Relaxed crystal structures

CaUO4 (R-3m), relaxed in HSE06:
{"group": "R-3m", "cell": {"a": 3.87, "c": 17.459}, "sites": [["Ca", "3a", 0, 0, 0], ["U", "3b", 0, 0, 0.5], ["O", "6c", 0, 0, 0.1373], ["O", "6c", 0, 0, 0.3893]]}

SrUO4 (R-3m), relaxed in HSE06:
{"group": "R-3m", "cell": {"a": 3.912, "c": 18.377}, "sites": [["Sr", "3a", 0, 0, 0], ["U", "3b", 0, 0, 0.5], ["O", "6c", 0, 0, 0.1403], ["O", "6c", 0, 0, 0.3946]]}

CdUO4 (R-3m), relaxed in HSE06:
{"group": "R-3m", "cell": {"a": 3.864, "c": 17.354}, "sites": [["Cd", "3a", 0, 0, 0], ["U", "3b", 0, 0, 0.5], ["O", "6c", 0, 0, 0.1377], ["O", "6c", 0, 0, 0.388]]}

Ca2HgO3 (R-3m), relaxed in HSE06:
{"group": "R-3m", "cell": {"a": 3.507, "c": 27.011}, "sites": [["Ca", "6c", 0, 0, 0.2174], ["Hg", "3a", 0, 0, 0], ["O", "3b", 0, 0, 0.5], ["O", "6c", 0, 0, 0.0724]]}

LuSF (R-3m), relaxed in HSE06:
{"group": "R-3m", "cell": {"a": 3.932, "c": 24.943}, "sites": [["Lu", "3a", 0, 0, 0], ["Lu", "3b", 0, 0, 0.5], ["S", "6c", 0, 0, 0.109], ["F", "6c", 0, 0, 0.3193]]}

Sr2CuO2Br (R-3m), relaxed in HSE06:
{"group": "R-3m", "cell": {"a": 4.029, "c": 28.677}, "sites": [["Sr", "6c", 0, 0, 0.2473], ["Cu", "3a", 0, 0, 0], ["O", "6c", 0, 0, 0.0629], ["Br", "3b", 0, 0, 0.5]]}

Ba2CuO2Br (R-3m), relaxed in HSE06:
{"group": "R-3m", "cell": {"a": 4.283, "c": 29.639}, "sites": [["Ba", "6c", 0, 0, 0.2485], ["Cu", "3a", 0, 0, 0], ["O", "6c", 0, 0, 0.0607], ["Br", "3b", 0, 0, 0.5]]}
